Relaxed structures from a DFT study of Co on Ga's site in InGaAs2 (P-4m2)

They can include metastable forms and reference structures, such as a clean host or a free molecule. Learned potentials proposed many of the starting structures, and made any amorphous part.

A periodic cell (As128CoGa63In64, charge -1, net moment 3 μB), relaxed in HSE06:
256
Lattice="-16.6389 0 11.8529 16.6389 0 11.8529 0 16.6389 -11.8529" pbc="T T T"
As 0.006 14.565 -10.254
Ga -2.072 14.568 -8.89
Ga 2.079 14.566 -8.855
In 0.033 16.627 -5.951
In 4.126 16.626 -5.951
In 0 8.315 -5.922
In -4.157 12.48 -5.928
In 0.002 12.479 -5.924
In 4.156 12.479 -5.924
As 0.001 6.237 -4.325
As -4.16 10.4 -4.331
As -0.001 10.397 -4.329
As 4.159 10.397 -4.329
As -8.318 14.558 -4.332
As -4.159 14.561 -4.333
As -0.004 14.56 -4.331
As 4.162 14.56 -4.331
As 8.317 14.561 -4.333
Ga -2.083 6.237 -2.961
Ga -6.24 10.399 -2.963
Ga -2.08 10.396 -2.961
Ga 2.079 10.393 -2.959
Ga 6.239 10.396 -2.961
Ga -10.398 14.562 -2.962
Ga -6.237 14.56 -2.965
Ga -2.078 14.557 -2.964
Ga 2.079 14.556 -2.968
Ga 6.236 14.557 -2.964
Ga 10.395 14.56 -2.965
Ga 2.079 6.226 -2.947
As -2.079 8.318 -1.593
As 2.079 8.316 -1.59
As -6.24 12.48 -1.594
As -2.082 12.478 -1.594
As 2.079 12.477 -1.594
As 6.24 12.478 -1.594
As -10.401 16.636 -1.595
In -0.013 0.033 0.025
In -0.013 4.127 0.025
In -8.32 8.321 0.002
In -4.159 8.316 0.002
In 0 8.309 0.009
In 4.159 8.309 0.009
In 8.318 8.316 0.002
In -12.48 12.49 0.009
In -8.321 12.483 0.002
In -4.16 12.478 0.002
In 0 12.478 0.001
In 4.159 12.478 0.001
In 8.319 12.478 0.002
In 12.48 12.483 0.002
As -4.176 2.08 1.595
As 0.011 2.08 1.628
As 4.147 2.08 1.628
As -8.321 6.238 1.594
As -4.159 6.237 1.596
As 0.006 6.234 1.599
As 4.152 6.234 1.599
As 8.317 6.237 1.596
As -12.481 10.4 1.595
As -8.321 10.401 1.597
As -4.159 10.398 1.597
As 0 10.399 1.595
As 4.158 10.399 1.595
As 8.318 10.398 1.597
As 12.48 10.401 1.597
As -12.487 14.565 1.599
As -8.322 14.561 1.596
As -4.159 14.561 1.594
As 0 14.561 1.593
As 4.158 14.561 1.593
As 8.318 14.561 1.594
As 12.481 14.561 1.596
Ga -2.074 2.08 2.929
Co 2.079 2.08 2.963
Ga -10.401 6.238 2.964
Ga -6.239 6.237 2.961
Ga -2.072 6.231 2.963
Ga 2.079 6.233 2.997
Ga 6.23 6.231 2.963
Ga -14.56 10.392 2.967
Ga -10.403 10.401 2.966
Ga -6.24 10.399 2.964
Ga -2.078 10.398 2.966
Ga 2.079 10.407 2.967
Ga 6.236 10.398 2.966
Ga 10.399 10.399 2.964
Ga 14.561 10.401 2.966
Ga -10.409 14.568 2.963
Ga -6.242 14.562 2.961
Ga -2.079 14.561 2.963
Ga 2.079 14.564 2.964
Ga 6.238 14.561 2.963
Ga 10.4 14.562 2.961
As -2.075 0.007 4.328
As 2.079 0.012 4.299
As 2.079 4.149 4.299
As -6.24 4.159 4.332
As -2.075 4.153 4.328
As 6.233 4.153 4.328
As -10.401 8.318 4.333
As -6.239 8.319 4.33
As -2.078 8.318 4.331
As 2.079 8.336 4.332
As 6.237 8.318 4.331
As 10.398 8.319 4.33
As -14.56 12.463 4.332
As -10.402 12.481 4.331
As -6.241 12.48 4.33
As -2.079 12.481 4.333
As 2.079 12.488 4.333
As 6.238 12.481 4.333
As 10.4 12.48 4.33
As 14.561 12.481 4.331
In -8.318 0 5.926
In -4.149 0.001 5.918
In 8.308 0.001 5.918
In -12.48 4.157 5.934
In -8.318 4.16 5.926
In -4.149 4.159 5.918
In 0.032 4.172 5.902
In 4.126 4.172 5.902
In 8.308 4.159 5.918
In 12.477 4.16 5.926
In -12.481 8.315 5.931
In -8.319 8.32 5.925
In -4.157 8.319 5.925
In 0.002 8.32 5.929
In 4.156 8.32 5.929
In 8.315 8.318 5.925
In 12.477 8.32 5.925
In -8.324 12.48 5.925
In -4.162 12.479 5.925
In 0 12.484 5.931
In 4.158 12.484 5.931
In 8.32 12.479 5.925
As -12.481 2.08 7.53
As -8.318 2.08 7.521
As -4.156 2.08 7.517
As 0.003 2.08 7.498
As 4.155 2.08 7.498
As 8.315 2.08 7.517
As 12.476 2.08 7.521
As -12.482 6.237 7.528
As -8.318 6.241 7.521
As -4.159 6.238 7.52
As -0.004 6.239 7.522
As 4.162 6.239 7.522
As 8.317 6.238 7.52
As 12.477 6.241 7.521
As -8.32 10.4 7.521
As -4.16 10.399 7.521
As -0.001 10.402 7.524
As 4.159 10.402 7.524
As 8.319 10.399 7.521
As -4.162 14.558 7.521
As 0.001 14.561 7.528
As 4.157 14.561 7.528
Ga -14.56 2.08 8.912
Ga -10.396 2.08 8.895
Ga -6.234 2.08 8.886
Ga -2.067 2.08 8.874
Ga 2.079 2.08 8.868
Ga 6.225 2.08 8.874
Ga 10.392 2.08 8.886
Ga 14.555 2.08 8.895
Ga -10.397 6.237 8.892
Ga -6.237 6.239 8.888
Ga -2.078 6.242 8.889
Ga 2.079 6.243 8.885
Ga 6.236 6.242 8.889
Ga 10.395 6.239 8.888
Ga -6.24 10.399 8.89
Ga -2.08 10.403 8.892
Ga 2.079 10.406 8.894
Ga 6.239 10.403 8.892
Ga -2.083 14.562 8.891
Ga 2.079 14.573 8.906
As 2.079 0.002 10.25
As 2.079 4.158 10.25
As -6.238 0 10.256
As -2.078 0.002 10.252
As 6.236 0.002 10.252
As 10.396 0 10.256
As -14.56 4.156 10.282
As -10.401 4.163 10.258
As -6.238 4.16 10.256
As -2.078 4.158 10.252
As 6.236 4.158 10.252
As 10.396 4.16 10.256
As 14.559 4.163 10.258
As -10.401 8.318 10.26
As -6.24 8.319 10.258
As -2.082 8.321 10.259
As 2.079 8.322 10.258
As 6.24 8.321 10.259
As 10.399 8.319 10.258
As -6.24 12.48 10.258
As -2.079 12.481 10.26
As 2.079 12.483 10.263
As 6.237 12.481 10.26
As -2.08 16.636 10.258
In -4.156 0.001 11.849
In 0.002 0 11.847
In 4.156 0 11.847
In 8.314 0.001 11.849
In -4.156 4.159 11.849
In 0.002 4.16 11.847
In 4.156 4.16 11.847
In 8.314 4.159 11.849
In -12.467 0.033 11.878
In -8.32 0.003 11.851
In 12.478 0.003 11.851
In -12.468 4.127 11.878
In -8.32 4.157 11.851
In 12.478 4.157 11.851
In -4.16 8.321 11.855
In 0 8.321 11.854
In 4.159 8.321 11.854
In 0 12.49 11.862
As -8.304 2.08 13.448
As -4.152 2.08 13.447
As 0.002 2.08 13.445
As 4.156 2.08 13.445
As 8.311 2.08 13.447
As -4.159 6.238 13.447
As 0 6.238 13.446
As 4.158 6.238 13.446
As 0 10.399 13.448
Ga -10.407 2.08 14.782
Ga -6.232 2.08 14.813
Ga -2.075 2.08 14.816
Ga 2.079 2.08 14.817
Ga 6.234 2.08 14.816
Ga 10.391 2.08 14.813
Ga -6.242 6.237 14.814
Ga -2.079 6.238 14.817
Ga 2.079 6.234 14.817
As -10.406 0.007 16.181
As -6.24 0.001 16.185
As -2.078 0.001 16.187
As 2.079 0.003 16.188
As 6.237 0.001 16.187
As 10.399 0.001 16.185
As -6.24 4.159 16.185
As -2.078 4.159 16.187
As 2.079 4.157 16.188
As 6.237 4.159 16.187
As -2.079 8.318 16.186
As 2.079 8.311 16.186
In -4.162 0 17.779
In 0 0.003 17.786
In 4.159 0.003 17.786
In 0 4.157 17.786
As 0.001 2.08 19.383
As 2.079 0.004 22.135

A periodic cell (As128CoGa63In64, charge -1, net moment 3 μB), relaxed in DD-r2SCAN (8% exact exchange):
256
Lattice="-16.5781 0 11.8196 16.5781 0 11.8196 0 16.5781 -11.8196" pbc="T T T"
As 0.006 14.512 -10.221
Ga -2.064 14.515 -8.864
Ga 2.072 14.518 -8.831
In 0 8.285 -5.905
In -4.142 12.435 -5.911
In 0.003 12.434 -5.907
In 4.141 12.434 -5.907
In 0.035 16.568 -5.937
In 4.108 16.568 -5.937
As 0.001 6.214 -4.309
As -4.145 10.362 -4.316
As -0.001 10.36 -4.314
As 4.144 10.36 -4.314
As -8.289 14.505 -4.316
As -4.144 14.507 -4.317
As -0.003 14.509 -4.316
As 4.146 14.509 -4.317
As 8.287 14.507 -4.317
Ga -2.074 6.214 -2.952
Ga -6.217 10.361 -2.955
Ga -2.072 10.358 -2.953
Ga 2.072 10.355 -2.951
Ga 6.215 10.358 -2.953
Ga -10.361 14.509 -2.952
Ga -6.214 14.506 -2.957
Ga -2.07 14.504 -2.957
Ga 2.072 14.503 -2.96
Ga 6.213 14.504 -2.957
Ga 10.357 14.506 -2.957
Ga 2.072 6.203 -2.938
As -2.071 8.288 -1.592
As 2.072 8.285 -1.589
As -6.218 12.434 -1.594
As -2.074 12.433 -1.594
As 2.072 12.432 -1.594
As 6.217 12.432 -1.594
As -10.365 16.576 -1.593
In -0.011 0.036 0.028
In -0.011 4.109 0.028
In -8.29 8.29 0.001
In -4.144 8.286 0.002
In 0 8.278 0.008
In 4.143 8.278 0.008
In 8.287 8.286 0.002
In -12.435 12.445 0.008
In -8.291 12.437 0.002
In -4.145 12.433 0.001
In 0 12.432 0
In 4.144 12.432 0
In 8.288 12.433 0.001
In 12.434 12.437 0.002
As -4.157 2.072 1.594
As 0.026 2.072 1.637
As 4.118 2.072 1.637
As -8.291 6.215 1.594
As -4.143 6.214 1.595
As 0.006 6.211 1.598
As 4.137 6.211 1.598
As 8.286 6.214 1.595
As -12.435 10.362 1.594
As -8.291 10.362 1.596
As -4.144 10.36 1.596
As 0 10.361 1.594
As 4.143 10.361 1.594
As 8.287 10.36 1.596
As 12.434 10.362 1.596
As -12.441 14.512 1.598
As -8.292 14.508 1.595
As -4.144 14.507 1.593
As 0 14.508 1.593
As 4.143 14.508 1.593
As 8.287 14.507 1.593
As 12.435 14.508 1.595
Ga -2.061 2.072 2.922
Co 2.072 2.072 2.955
Ga -10.363 6.215 2.955
Ga -6.216 6.214 2.953
Ga -2.064 6.208 2.955
Ga 2.072 6.205 2.989
Ga 6.208 6.208 2.955
Ga -14.507 10.356 2.959
Ga -10.365 10.363 2.958
Ga -6.217 10.361 2.955
Ga -2.07 10.36 2.958
Ga 2.072 10.367 2.959
Ga 6.213 10.36 2.958
Ga 10.361 10.361 2.955
Ga 14.508 10.363 2.958
Ga -10.371 14.514 2.955
Ga -6.219 14.509 2.953
Ga -2.072 14.507 2.955
Ga 2.072 14.51 2.956
Ga 6.215 14.507 2.955
Ga 10.362 14.509 2.953
As -2.067 0.007 4.312
As 2.072 0.026 4.274
As -6.217 4.144 4.316
As -2.067 4.138 4.312
As 2.072 4.118 4.274
As 6.21 4.138 4.312
As -10.363 8.288 4.317
As -6.216 8.288 4.315
As -2.07 8.287 4.315
As 2.072 8.301 4.316
As 6.214 8.287 4.315
As 10.36 8.288 4.315
As -14.507 12.421 4.316
As -10.364 12.436 4.315
As -6.219 12.435 4.315
As -2.072 12.435 4.317
As 2.072 12.44 4.317
As 6.215 12.435 4.317
As 10.362 12.435 4.315
As 14.508 12.436 4.315
In -8.288 0 5.91
In -4.134 0.001 5.902
In 8.277 0.001 5.902
In -12.435 4.142 5.916
In -8.288 4.144 5.91
In -4.134 4.144 5.902
In 8.277 4.144 5.902
In 12.431 4.144 5.91
In 0.035 4.154 5.882
In 4.108 4.154 5.882
In -12.435 8.285 5.914
In -8.289 8.289 5.909
In -4.142 8.288 5.909
In 0.003 8.288 5.912
In 4.141 8.288 5.912
In 8.285 8.288 5.909
In 12.432 8.289 5.909
In -8.293 12.435 5.909
In -4.146 12.434 5.909
In 0 12.438 5.914
In 4.143 12.438 5.914
In 8.289 12.434 5.909
As -12.436 2.072 7.513
As -8.288 2.072 7.504
As -4.141 2.072 7.499
As 0.003 2.072 7.481
As 4.14 2.072 7.481
As 8.285 2.072 7.5
As 12.431 2.072 7.504
As -12.436 6.214 7.51
As -8.289 6.218 7.504
As -4.144 6.215 7.502
As -0.003 6.214 7.503
As 4.146 6.214 7.503
As 8.287 6.215 7.502
As 12.432 6.218 7.504
As -8.29 10.362 7.504
As -4.145 10.361 7.504
As -0.001 10.363 7.506
As 4.144 10.363 7.506
As 8.288 10.361 7.504
As -4.146 14.505 7.504
As 0.001 14.508 7.51
As 4.142 14.508 7.51
Ga -2.059 2.072 8.849
Ga 2.072 2.072 8.843
Ga 6.203 2.072 8.849
Ga -14.507 2.072 8.886
Ga -10.359 2.072 8.87
Ga -6.212 2.072 8.861
Ga 10.355 2.072 8.861
Ga 14.502 2.072 8.87
Ga -10.361 6.214 8.867
Ga -6.214 6.216 8.863
Ga -2.07 6.218 8.863
Ga 2.072 6.22 8.859
Ga 6.213 6.218 8.863
Ga 10.358 6.216 8.863
Ga -6.217 10.361 8.865
Ga -2.072 10.364 8.867
Ga 2.072 10.367 8.869
Ga 6.216 10.364 8.867
Ga -2.074 14.509 8.867
Ga 2.072 14.519 8.881
As -6.216 0 10.224
As -2.071 0.002 10.22
As 2.072 0.002 10.217
As 6.214 0.002 10.22
As 10.359 0 10.224
As -14.506 4.141 10.249
As -10.365 4.147 10.227
As -6.216 4.145 10.224
As -2.071 4.142 10.22
As 2.072 4.143 10.217
As 6.214 4.142 10.22
As 10.359 4.145 10.224
As 14.508 4.147 10.227
As -10.364 8.288 10.228
As -6.218 8.289 10.226
As -2.074 8.29 10.226
As 2.072 8.291 10.226
As 6.217 8.29 10.226
As 10.361 8.289 10.226
As -6.217 12.434 10.226
As -2.071 12.435 10.228
As 2.072 12.437 10.23
As 6.214 12.435 10.228
As -2.07 16.576 10.227
In -12.424 0.036 11.847
In -8.291 0.003 11.818
In -4.141 0.001 11.815
In 0.002 0 11.813
In 4.141 0 11.813
In 8.284 0.001 11.816
In 12.434 0.003 11.818
In -12.424 4.109 11.847
In -8.291 4.141 11.818
In -4.141 4.144 11.815
In 0.002 4.144 11.813
In 4.141 4.144 11.813
In 8.284 4.144 11.816
In 12.434 4.141 11.818
In -4.145 8.29 11.821
In 0 8.291 11.82
In 4.143 8.291 11.82
In 0 12.445 11.828
As -8.277 2.072 13.414
As -4.138 2.072 13.413
As 0.002 2.072 13.411
As 4.141 2.072 13.411
As 8.282 2.072 13.413
As -4.144 6.215 13.413
As 0 6.215 13.412
As 4.143 6.215 13.412
As 0 10.362 13.414
Ga -10.374 2.072 14.741
Ga -6.212 2.072 14.771
Ga -2.069 2.072 14.774
Ga 2.071 2.072 14.775
Ga 6.212 2.072 14.774
Ga 10.355 2.072 14.771
Ga -6.219 6.214 14.772
Ga -2.072 6.215 14.775
Ga 2.071 6.212 14.775
As -10.368 0.007 16.132
As -6.218 0.001 16.136
As -2.071 0.001 16.137
As 2.072 0.003 16.138
As 6.214 0.001 16.137
As 10.361 0.001 16.136
As -6.218 4.144 16.136
As -2.071 4.144 16.137
As 2.071 4.142 16.138
As 6.214 4.144 16.137
As -2.072 8.288 16.136
As 2.071 8.282 16.137
In -4.147 0 17.729
In 0 0.003 17.736
In 4.144 0.003 17.736
In -0.001 4.142 17.736
As 0.001 2.072 19.332
As 2.072 0.004 22.069

A periodic cell (As128CoGa63In64, charge -1, net moment 3 μB), relaxed in r2SCAN:
256
Lattice="-16.6122 0 11.8448 16.6122 0 11.8448 0 16.6122 -11.8448" pbc="T T T"
As 0.006 14.543 -10.242
Ga -2.068 14.545 -8.883
Ga 2.076 14.556 -8.85
In 0.039 16.605 -5.953
In 4.113 16.605 -5.953
In 0 8.303 -5.918
In -4.15 12.46 -5.924
In 0.003 12.461 -5.92
In 4.149 12.461 -5.92
As 0.002 6.227 -4.318
As -4.153 10.383 -4.324
As -0.001 10.381 -4.322
As 4.152 10.381 -4.322
As -8.306 14.536 -4.323
As -4.152 14.537 -4.326
As -0.001 14.54 -4.327
As 4.153 14.541 -4.327
As 8.304 14.538 -4.326
Ga -2.077 6.226 -2.957
Ga -6.23 10.383 -2.961
Ga -2.076 10.38 -2.959
Ga 2.076 10.377 -2.957
Ga 6.228 10.38 -2.959
Ga -10.383 14.54 -2.958
Ga -6.227 14.536 -2.963
Ga -2.073 14.535 -2.964
Ga 2.076 14.533 -2.966
Ga 6.225 14.535 -2.964
Ga 10.379 14.537 -2.963
Ga 2.076 6.216 -2.945
As -2.075 8.304 -1.596
As 2.076 8.302 -1.594
As -6.23 12.46 -1.598
As -2.077 12.459 -1.599
As 2.076 12.457 -1.598
As 6.229 12.459 -1.599
In -0.008 0.04 0.031
In -0.008 4.113 0.031
In 4.16 4.113 0.031
In -8.308 8.307 0.001
In -4.153 8.302 0.002
In 0 8.294 0.009
In 4.152 8.293 0.008
In 8.304 8.302 0.001
In -12.461 12.472 0.008
In -8.308 12.463 0.002
In -4.153 12.458 0.001
In 0 12.457 0.001
In 4.152 12.457 0.001
In 8.305 12.458 0.001
In 12.46 12.463 0.002
As -4.16 2.076 1.6
As -8.308 6.228 1.598
As -4.151 6.227 1.6
As 0.006 6.222 1.603
As 4.146 6.222 1.602
As 8.303 6.227 1.599
As -12.461 10.384 1.599
As -8.308 10.384 1.6
As -4.153 10.382 1.6
As 0 10.381 1.599
As 4.152 10.381 1.599
As 8.304 10.382 1.6
As 12.46 10.383 1.6
As -12.467 14.544 1.602
As -8.309 14.538 1.599
As -4.153 14.537 1.598
As 0 14.537 1.597
As 4.152 14.537 1.597
As 8.304 14.537 1.598
As 12.461 14.538 1.599
As 0.047 2.077 1.654
As 4.105 2.077 1.654
Ga -2.057 2.077 2.928
Co 2.076 2.076 2.962
Ga -10.385 6.228 2.961
Ga -6.228 6.227 2.959
Ga -2.068 6.221 2.962
Ga 2.076 6.209 2.995
Ga 6.22 6.22 2.961
Ga -14.536 10.381 2.965
Ga -10.386 10.385 2.964
Ga -6.23 10.383 2.961
Ga -2.074 10.381 2.964
Ga 2.076 10.385 2.965
Ga 6.226 10.38 2.964
Ga 10.382 10.383 2.961
Ga 14.538 10.385 2.964
Ga -10.392 14.545 2.961
Ga -6.232 14.539 2.959
Ga -2.076 14.537 2.961
Ga 2.076 14.539 2.962
Ga 6.228 14.537 2.961
Ga 10.384 14.538 2.959
As -2.069 0.007 4.32
As 2.076 0.047 4.269
As -2.069 4.146 4.32
As 2.076 4.105 4.269
As 6.221 4.146 4.32
As -6.229 4.152 4.324
As -10.385 8.305 4.325
As -6.229 8.305 4.323
As -2.075 8.304 4.323
As 2.076 8.313 4.323
As 6.227 8.304 4.323
As 10.381 8.305 4.323
As -14.536 12.452 4.323
As -10.386 12.462 4.323
As -6.231 12.46 4.323
As -2.076 12.46 4.325
As 2.076 12.464 4.325
As 6.228 12.46 4.325
As 10.383 12.46 4.323
As 14.538 12.462 4.323
In -8.304 0 5.922
In -4.141 0.001 5.914
In 8.293 0.001 5.915
In -12.46 4.15 5.929
In -8.304 4.153 5.922
In -4.141 4.152 5.914
In 0.039 4.16 5.892
In 4.113 4.16 5.892
In 8.293 4.152 5.915
In 12.456 4.153 5.922
In -12.461 8.303 5.927
In -8.306 8.305 5.922
In -4.15 8.305 5.921
In 0.003 8.305 5.924
In 4.149 8.305 5.925
In 8.302 8.305 5.921
In 12.458 8.305 5.922
In -8.311 12.46 5.921
In -4.155 12.46 5.922
In 0 12.463 5.927
In 4.151 12.463 5.927
In 8.306 12.46 5.922
As -12.462 2.077 7.529
As -8.305 2.076 7.521
As -4.15 2.077 7.517
As 0.003 2.077 7.498
As 4.148 2.077 7.498
As 8.301 2.077 7.517
As 12.456 2.077 7.522
As -12.462 6.227 7.527
As -8.306 6.23 7.521
As -4.152 6.228 7.519
As -0.001 6.225 7.518
As 4.153 6.225 7.518
As 8.304 6.228 7.519
As 12.458 6.23 7.522
As -8.307 10.383 7.521
As -4.153 10.383 7.521
As -0.001 10.384 7.523
As 4.152 10.384 7.523
As 8.305 10.382 7.521
As -4.154 14.536 7.522
As 0.001 14.538 7.527
As 4.15 14.538 7.527
Ga -14.536 2.077 8.905
Ga -10.381 2.077 8.889
Ga -6.224 2.076 8.88
Ga -2.063 2.077 8.867
Ga 2.076 2.077 8.862
Ga 6.215 2.076 8.868
Ga 10.376 2.077 8.88
Ga 14.532 2.077 8.89
Ga -10.383 6.225 8.887
Ga -6.227 6.229 8.882
Ga -2.073 6.23 8.88
Ga 2.076 6.232 8.878
Ga 6.225 6.23 8.881
Ga 10.379 6.229 8.882
Ga -6.23 10.383 8.884
Ga -2.076 10.386 8.886
Ga 2.076 10.389 8.888
Ga 6.228 10.386 8.886
Ga -2.078 14.54 8.887
Ga 2.076 14.55 8.9
As -10.388 -0.001 10.249
As -6.229 0 10.245
As -2.075 0.002 10.241
As 2.076 0.002 10.238
As 6.227 0.002 10.241
As 10.381 0 10.245
As -10.388 4.154 10.249
As -6.229 4.153 10.245
As -2.075 4.151 10.24
As 2.076 4.151 10.238
As 6.227 4.151 10.241
As 10.381 4.153 10.245
As 14.54 4.154 10.25
As -10.385 8.304 10.248
As -6.23 8.306 10.246
As -2.077 8.307 10.246
As 2.076 8.308 10.246
As 6.229 8.307 10.246
As 10.382 8.306 10.247
As -6.23 12.459 10.247
As -2.075 12.461 10.248
As 6.227 12.461 10.249
As -14.536 4.149 10.27
As 2.076 12.463 10.251
In -8.308 0.004 11.843
In -4.15 0.001 11.841
In 0.002 0 11.839
In 4.15 0 11.839
In 8.302 0.001 11.841
In 12.46 0.004 11.843
In -8.308 4.15 11.843
In 12.46 4.149 11.843
In -4.15 4.152 11.841
In 0.002 4.153 11.839
In 4.149 4.153 11.839
In 8.302 4.152 11.841
In -4.153 8.307 11.845
In 0 8.309 11.845
In 4.152 8.309 11.845
In -12.453 0.04 11.876
In 0 12.472 11.853
As -8.3 2.077 13.444
As -4.149 2.077 13.442
As 0.001 2.077 13.441
As 4.15 2.077 13.441
As 8.301 2.076 13.443
As -4.153 6.228 13.442
As 0 6.228 13.442
As 4.151 6.228 13.442
As 0 10.384 13.443
Ga -10.404 2.076 14.773
Ga -6.228 2.077 14.803
Ga -2.074 2.077 14.805
Ga 2.076 2.077 14.806
Ga 6.225 2.077 14.805
Ga 10.38 2.076 14.803
Ga -6.232 6.227 14.804
Ga -2.076 6.228 14.806
Ga 2.076 6.226 14.807
As -10.391 0.007 16.165
As -6.232 0.001 16.169
As -2.076 0.001 16.171
As 2.076 0.002 16.172
As 6.227 0.001 16.17
As 10.384 0.001 16.169
As -6.232 4.152 16.169
As -2.076 4.152 16.17
As 2.076 4.151 16.172
As 6.227 4.152 16.17
As -2.076 8.305 16.17
As 2.076 8.302 16.17
In -4.156 0.001 17.767
In -0.001 0.003 17.774
In 4.152 0.003 17.774
In -0.001 4.15 17.774
As 0.001 2.077 19.374
As -2.072 -0.001 22.095
As 2.076 0.004 22.115
